Relaxed surfaces of Pt4In3Ga (P21/m)

Miller indices refer to the conventional cell with roughly a = 4.0 Å, b = 5.6 Å, c = 13.7 Å, beta = 92.1°. A slab's termination, or an adsorbate's site, needn't be the most stable one. Unless it was free, the lattice is the bulk crystal's, which may come from another functional.

A (001) slab (2 Ga, 6 In and 8 Pt atoms), relaxed in r2SCAN with the first 8 atoms held:
16
Lattice="4.0111 0 0 0 5.5701 0 0 0 27.0784" pbc="T T F"
In 0.862 1.393 6.236
Pt 2.868 2.83 7.214
Pt 2.868 5.525 7.214
In 0.863 4.178 8.441
In 2.869 1.393 9.567
Pt 0.864 2.793 10.797
Pt 0.864 5.562 10.797
In 2.87 4.178 12.065
In 0.87 1.393 13.162
Pt 2.875 2.792 14.47
Pt 2.875 5.563 14.47
Ga 0.87 4.178 15.255
Ga 2.865 1.393 16.639
Pt 0.86 0.032 17.337
Pt 0.86 2.753 17.337
In 2.865 4.178 18.352

A (001) slab (2 Ga, 6 In and 8 Pt atoms), relaxed in r2SCAN with the first 8 atoms held:
16
Lattice="4.0111 0 0 0 5.5701 0 0 0 27.0784" pbc="T T F"
In 2.885 4.178 6.225
Pt 0.879 0.031 7.241
Pt 0.879 2.754 7.241
Ga 2.884 1.393 7.934
Ga 0.895 4.178 9.325
Pt 2.901 0 10.103
Pt 2.901 2.786 10.103
In 0.898 1.393 11.427
In 2.894 4.178 12.52
Pt 0.888 0.005 13.782
Pt 0.888 2.78 13.782
In 2.893 1.393 15.067
In 0.883 4.178 16.138
Pt 2.889 2.837 17.394
Pt 2.889 5.518 17.394
In 0.883 1.393 18.367

A (001) slab with H added as an adsorbate (4 Ga, 1 H, 12 In and 16 Pt atoms), relaxed in r2SCAN with the first 16 atoms held:
33
Lattice="4.0111 5.5701 0 -4.0111 5.5701 0 0 0 27.0784" pbc="T T F"
In -1.126 4.178 6.225
In 2.885 4.178 6.225
Pt 0.879 2.754 7.241
Pt -3.132 5.601 7.241
Pt 0.879 5.601 7.241
Pt 0.879 8.324 7.241
Ga -1.127 6.963 7.934
Ga 2.884 6.963 7.934
Ga 0.895 4.178 9.325
Ga 0.895 9.748 9.325
Pt -1.11 2.786 10.103
Pt -1.11 5.57 10.103
Pt 2.901 5.57 10.103
Pt -1.11 8.356 10.103
In 0.898 1.393 11.427
In 0.898 6.963 11.427
In -1.109 4.177 12.51
In 2.901 4.177 12.509
Pt 0.904 2.785 13.778
Pt -3.123 5.569 13.777
Pt 0.904 5.569 13.777
Pt 0.888 8.355 13.778
In -1.11 6.931 15.066
In 2.901 6.991 15.066
In 0.879 4.178 16.142
In 0.91 9.748 16.141
Pt 2.9 5.538 17.358
Pt -1.111 8.388 17.355
Pt -1.112 2.799 17.497
Pt -1.112 5.555 17.497
In 0.895 1.393 18.468
In 0.893 6.963 18.468
H -1.116 4.177 18.568

A (001) slab with H added as an adsorbate (4 Ga, 1 H, 12 In and 16 Pt atoms), relaxed in r2SCAN with the first 16 atoms held:
33
Lattice="4.0111 5.5701 0 -4.0111 5.5701 0 0 0 27.0784" pbc="T T F"
In 0.862 1.393 6.236
In 0.862 6.963 6.236
Pt -1.143 2.83 7.214
Pt -1.143 5.525 7.214
Pt 2.868 5.525 7.214
Pt -1.143 8.4 7.214
In 0.863 4.178 8.441
In 0.863 9.748 8.441
In -1.142 6.963 9.567
In 2.869 6.963 9.567
Pt 0.864 2.793 10.797
Pt -3.147 5.562 10.797
Pt 0.864 5.562 10.797
Pt 0.864 8.363 10.797
In -1.141 4.178 12.065
In 2.87 4.178 12.065
In 0.853 1.393 13.16
In 0.864 6.963 13.154
Pt -1.152 2.8 14.486
Pt -1.141 5.559 14.468
Pt 2.859 5.557 14.485
Pt -1.141 8.367 14.469
Ga 0.859 4.19 15.309
Ga 0.859 9.738 15.309
Ga -0.915 1.393 16.591
Ga -0.953 6.963 16.587
Pt 1.066 2.769 17.37
Pt -2.945 5.589 17.371
Pt 1.063 5.599 17.487
Pt 1.062 8.329 17.485
In -0.94 4.171 18.484
In -0.94 9.755 18.486
H 1.08 6.963 18.588

A (001) slab with H added as an adsorbate (4 Ga, 1 H, 12 In and 16 Pt atoms), relaxed in r2SCAN with the first 16 atoms held:
33
Lattice="4.0111 5.5701 0 -4.0111 5.5701 0 0 0 27.0784" pbc="T T F"
In 0.862 1.393 6.236
In 0.862 6.963 6.236
Pt -1.143 2.83 7.214
Pt -1.143 5.525 7.214
Pt 2.868 5.525 7.214
Pt -1.143 8.4 7.214
In 0.863 4.178 8.441
In 0.863 9.748 8.441
In -1.142 6.963 9.567
In 2.869 6.963 9.567
Pt 0.864 2.793 10.797
Pt -3.147 5.562 10.797
Pt 0.864 5.562 10.797
Pt 0.864 8.363 10.797
In -1.141 4.178 12.065
In 2.87 4.178 12.065
In 0.864 1.397 13.155
In 0.863 6.968 13.155
Pt -1.142 2.797 14.461
Pt -1.142 5.567 14.459
Pt 2.869 5.582 14.478
Pt -1.142 8.351 14.48
Ga 0.874 4.181 15.21
Ga 0.853 9.752 15.211
Ga -1.139 6.882 16.66
Ga 2.872 7.053 16.658
Pt 0.963 2.783 17.288
Pt -3.242 5.58 17.293
Pt 0.963 5.58 17.291
Pt 0.769 8.353 17.289
In -1.139 4.178 18.208
In 2.871 4.18 18.709
H 2.867 4.164 20.442

A (001) slab with S added as an adsorbate (4 Ga, 12 In, 16 Pt and 1 S atoms), relaxed in r2SCAN with the first 16 atoms held:
33
Lattice="4.0111 5.5701 0 -4.0111 5.5701 0 0 0 27.0784" pbc="T T F"
In -1.126 4.178 6.225
In 2.885 4.178 6.225
Pt 0.879 2.754 7.241
Pt -3.132 5.601 7.241
Pt 0.879 5.601 7.241
Pt 0.879 8.324 7.241
Ga -1.127 6.963 7.934
Ga 2.884 6.963 7.934
Ga 0.895 4.178 9.325
Ga 0.895 9.748 9.325
Pt -1.11 2.786 10.103
Pt -1.11 5.57 10.103
Pt 2.901 5.57 10.103
Pt -1.11 8.356 10.103
In 0.898 1.393 11.427
In 0.898 6.963 11.427
In -1.111 4.178 12.499
In 2.902 4.178 12.525
Pt 0.868 2.785 13.77
Pt -3.087 5.569 13.777
Pt 0.868 5.57 13.77
Pt 0.924 8.356 13.777
In 2.901 6.894 15.087
In -1.111 7.031 15.087
In 0.979 4.178 16.121
In 0.92 9.748 16.133
Pt -1.048 2.84 17.359
Pt -1.048 5.516 17.359
Pt 2.927 5.548 17.526
Pt -1.084 8.377 17.526
In 0.941 1.357 18.426
In 0.941 6.998 18.426
S -0.676 9.748 19.409

A (001) slab with S added as an adsorbate (4 Ga, 12 In, 16 Pt and 1 S atoms), relaxed in r2SCAN with the first 16 atoms held:
33
Lattice="4.0111 5.5701 0 -4.0111 5.5701 0 0 0 27.0784" pbc="T T F"
In 0.862 1.393 6.236
In 0.862 6.963 6.236
Pt -1.143 2.83 7.214
Pt -1.143 5.525 7.214
Pt 2.868 5.525 7.214
Pt -1.143 8.4 7.214
In 0.863 4.178 8.441
In 0.863 9.748 8.441
In -1.142 6.963 9.567
In 2.869 6.963 9.567
Pt 0.864 2.793 10.797
Pt -3.147 5.562 10.797
Pt 0.864 5.562 10.797
Pt 0.864 8.363 10.797
In -1.141 4.178 12.065
In 2.87 4.178 12.065
In 0.82 1.396 13.142
In 0.786 6.989 13.16
Pt 2.838 5.587 14.445
Pt -1.203 2.791 14.458
Pt -1.207 5.576 14.464
Pt -1.186 8.36 14.514
Ga 0.802 4.196 15.115
Ga 0.815 9.764 15.301
Ga -0.765 1.452 16.611
Ga -0.783 6.937 16.64
Pt 1.27 2.808 17.14
Pt 1.246 5.626 17.11
Pt -2.833 5.596 17.383
Pt 1.186 8.374 17.378
In -0.721 4.256 18.445
In -0.853 9.825 18.54
S 1.196 3.081 19.68

A (001) slab with S added as an adsorbate (4 Ga, 12 In, 16 Pt and 1 S atoms), relaxed in r2SCAN with the first 16 atoms held:
33
Lattice="4.0111 5.5701 0 -4.0111 5.5701 0 0 0 27.0784" pbc="T T F"
In -1.126 4.178 6.225
In 2.885 4.178 6.225
Pt 0.879 2.754 7.241
Pt -3.132 5.601 7.241
Pt 0.879 5.601 7.241
Pt 0.879 8.324 7.241
Ga -1.127 6.963 7.934
Ga 2.884 6.963 7.934
Ga 0.895 4.178 9.325
Ga 0.895 9.748 9.325
Pt -1.11 2.786 10.103
Pt -1.11 5.57 10.103
Pt 2.901 5.57 10.103
Pt -1.11 8.356 10.103
In 0.898 1.393 11.427
In 0.898 6.963 11.427
In -1.115 4.191 12.527
In 2.896 4.158 12.516
Pt 0.893 2.777 13.778
Pt -3.155 5.574 13.768
Pt 0.925 5.574 13.768
Pt 0.889 8.347 13.779
In -1.115 6.907 15.042
In 2.896 6.987 15.106
In 0.845 4.198 16.141
In 0.935 9.77 16.141
Pt -1.115 8.454 17.254
Pt -1.115 5.546 17.384
Pt 2.895 5.575 17.435
Pt -1.116 2.811 17.481
In 0.937 1.487 18.539
In 0.842 7.058 18.54
S -1.12 5.973 19.836

A (001) slab (4 Ga, 12 In and 16 Pt atoms), relaxed in r2SCAN with the first 16 atoms held:
32
Lattice="4.0111 5.5701 0 -4.0111 5.5701 0 0 0 27.0784" pbc="T T F"
In 0.862 1.393 6.236
In 0.862 6.963 6.236
Pt -1.143 2.83 7.214
Pt -1.143 5.525 7.214
Pt 2.868 5.525 7.214
Pt -1.143 8.4 7.214
In 0.863 4.178 8.441
In 0.863 9.748 8.441
In -1.142 6.963 9.567
In 2.869 6.963 9.567
Pt 0.864 2.793 10.797
Pt -3.147 5.562 10.797
Pt 0.864 5.562 10.797
Pt 0.864 8.363 10.797
In -1.141 4.178 12.065
In 2.87 4.178 12.065
In 0.87 1.393 13.161
In 0.871 6.961 13.161
Pt -1.134 2.795 14.466
Pt -1.134 5.559 14.466
Pt 2.877 5.559 14.465
Pt -1.134 8.365 14.465
Ga 0.872 4.177 15.278
Ga 0.872 9.747 15.274
Ga -1.125 6.963 16.622
Ga 2.886 6.961 16.623
Pt 0.879 2.753 17.357
Pt -3.13 5.6 17.351
Pt 0.879 5.599 17.357
Pt 0.881 8.323 17.351
In -1.126 4.176 18.384
In 2.887 4.176 18.379

A (102) slab with S added as an adsorbate (12 Ga, 36 In, 48 Pt and 1 S atoms), relaxed in r2SCAN with the first 48 atoms held:
97
Lattice="11.1402 0 0 0 16.1224 0 0 0 23.8331" pbc="T T F"
In 4.178 4.95 6.205
In 9.748 4.95 6.205
In 4.178 0.799 6.259
In 9.748 0.799 6.259
In 4.178 9.137 6.369
In 9.748 9.137 6.369
Ga 4.178 12.935 6.599
Ga 9.748 12.935 6.599
Pt 0.043 2.887 7.106
Pt 2.742 2.887 7.106
Pt 5.613 2.887 7.106
Pt 8.312 2.887 7.106
Pt 0.027 7.004 7.163
Pt 2.758 7.004 7.163
Pt 5.597 7.004 7.163
Pt 8.328 7.004 7.163
Pt 0.042 14.838 7.179
Pt 2.743 14.838 7.179
Pt 5.612 14.838 7.179
Pt 8.313 14.838 7.179
Pt 0.033 11.143 7.49
Pt 2.753 11.143 7.49
Pt 5.603 11.143 7.49
Pt 8.323 11.143 7.49
In 1.393 0.836 8.301
In 6.963 0.836 8.301
In 1.393 4.94 8.302
In 6.963 4.94 8.302
In 1.393 8.962 8.43
In 6.963 8.962 8.43
Ga 1.393 13.086 8.397
Ga 6.963 13.086 8.397
In 4.178 2.886 9.429
In 9.748 2.886 9.429
In 4.178 7.041 9.512
In 9.748 7.041 9.512
In 4.178 14.958 9.512
In 9.748 14.958 9.512
Ga 4.178 10.892 9.561
Ga 9.748 10.892 9.561
Pt 0.007 12.803 10.539
Pt 2.778 12.803 10.539
Pt 5.577 12.803 10.539
Pt 8.348 12.803 10.539
Pt 0.01 0.871 10.676
Pt 2.775 0.871 10.676
Pt 5.581 0.871 10.676
Pt 8.345 0.871 10.676
Pt 5.555 4.944 10.676
Pt 8.37 4.944 10.676
Pt 2.791 4.954 10.678
Pt 11.134 4.954 10.678
Pt 2.805 9.089 10.77
Pt 5.572 9.115 10.777
Pt 8.353 9.115 10.777
Pt 11.121 9.089 10.77
Ga 1.393 11.018 11.647
Ga 6.963 11.031 11.763
In 6.963 14.882 11.826
In 1.393 2.921 11.89
In 6.963 2.921 11.889
In 1.393 6.991 11.879
In 6.963 6.963 11.859
In 1.393 14.874 11.855
Ga 4.24 8.764 12.889
Ga 9.685 8.764 12.889
In 4.156 12.916 12.917
In 9.769 12.916 12.917
In 4.13 0.8 13.059
In 9.795 0.8 13.059
In 4.136 5.022 13.073
In 9.789 5.022 13.073
Pt 2.81 10.669 13.63
Pt 11.115 10.669 13.63
Pt 5.531 10.743 13.818
Pt 8.394 10.743 13.818
Pt 2.813 2.926 14.217
Pt 5.505 2.903 14.184
Pt 8.42 2.903 14.184
Pt 11.113 2.926 14.217
Pt 5.519 7.076 14.211
Pt 8.406 7.076 14.211
Pt 0.002 7.265 14.237
Pt 2.783 7.265 14.237
Pt 0.006 14.792 14.233
Pt 2.779 14.792 14.233
Pt 5.531 14.878 14.169
Pt 8.395 14.878 14.169
Ga 6.963 8.982 14.757
In 6.963 12.749 14.93
In 6.963 0.84 15.033
In 6.963 4.961 15.039
In 1.393 5.07 15.025
In 1.393 0.815 15.074
In 1.393 12.545 15.12
Ga 1.393 9.209 15.162
S 1.393 10.685 16.852

A (102) slab with S added as an adsorbate (12 Ga, 36 In, 48 Pt and 1 S atoms), relaxed in r2SCAN with the first 48 atoms held:
97
Lattice="11.1402 0 0 0 16.1224 0 0 0 23.8331" pbc="T T F"
In 4.178 4.95 6.205
In 9.748 4.95 6.205
In 4.178 0.799 6.259
In 9.748 0.799 6.259
In 4.178 9.137 6.369
In 9.748 9.137 6.369
Ga 4.178 12.935 6.599
Ga 9.748 12.935 6.599
Pt 0.043 2.887 7.106
Pt 2.742 2.887 7.106
Pt 5.613 2.887 7.106
Pt 8.312 2.887 7.106
Pt 0.027 7.004 7.163
Pt 2.758 7.004 7.163
Pt 5.597 7.004 7.163
Pt 8.328 7.004 7.163
Pt 0.042 14.838 7.179
Pt 2.743 14.838 7.179
Pt 5.612 14.838 7.179
Pt 8.313 14.838 7.179
Pt 0.033 11.143 7.49
Pt 2.753 11.143 7.49
Pt 5.603 11.143 7.49
Pt 8.323 11.143 7.49
In 1.393 0.836 8.301
In 6.963 0.836 8.301
In 1.393 4.94 8.302
In 6.963 4.94 8.302
In 1.393 8.962 8.43
In 6.963 8.962 8.43
Ga 1.393 13.086 8.397
Ga 6.963 13.086 8.397
In 4.178 2.886 9.429
In 9.748 2.886 9.429
In 4.178 7.041 9.512
In 9.748 7.041 9.512
In 4.178 14.958 9.512
In 9.748 14.958 9.512
Ga 4.178 10.892 9.561
Ga 9.748 10.892 9.561
Pt 0.007 12.803 10.539
Pt 2.778 12.803 10.539
Pt 5.577 12.803 10.539
Pt 8.348 12.803 10.539
Pt 0.01 0.871 10.676
Pt 2.775 0.871 10.676
Pt 5.581 0.871 10.676
Pt 8.345 0.871 10.676
Pt 2.802 4.939 10.666
Pt 5.566 4.945 10.671
Pt 8.366 4.948 10.67
Pt 11.129 4.937 10.669
Pt 0.001 9.12 10.786
Pt 2.782 9.113 10.781
Pt 5.56 9.107 10.794
Pt 8.375 9.117 10.788
Ga 6.93 11.032 11.713
In 1.396 6.961 11.84
Ga 1.398 11.032 11.771
In 1.401 14.881 11.822
In 6.968 14.879 11.837
In 1.399 2.918 11.891
In 6.966 2.919 11.892
In 6.975 6.986 11.851
Ga 4.144 8.786 12.893
Ga 9.812 8.758 12.902
In 4.202 12.899 12.907
In 9.748 12.926 12.914
In 4.214 0.811 13.044
In 9.725 0.806 13.048
In 4.209 4.983 13.052
In 9.726 4.988 13.06
Pt 8.407 10.682 13.678
Pt 2.815 10.741 13.829
Pt 5.559 10.672 13.757
Pt 11.111 10.744 13.838
Pt 2.851 2.893 14.199
Pt 5.544 2.91 14.218
Pt 8.396 2.908 14.217
Pt 11.095 2.894 14.192
Pt 2.85 7.066 14.18
Pt 11.113 7.058 14.194
Pt 5.569 7.18 14.189
Pt 8.392 7.174 14.214
Pt 5.573 14.817 14.2
Pt 8.377 14.839 14.207
Pt 2.84 14.875 14.167
Pt 11.125 14.88 14.169
Ga 1.401 8.964 14.755
In 1.405 12.753 14.945
In 1.406 4.959 15.05
In 6.971 5.026 15.039
In 1.405 0.828 15.061
In 6.965 0.817 15.082
Ga 7.041 9.067 15.054
In 7.043 12.65 15.057
S 6.032 10.654 16.366
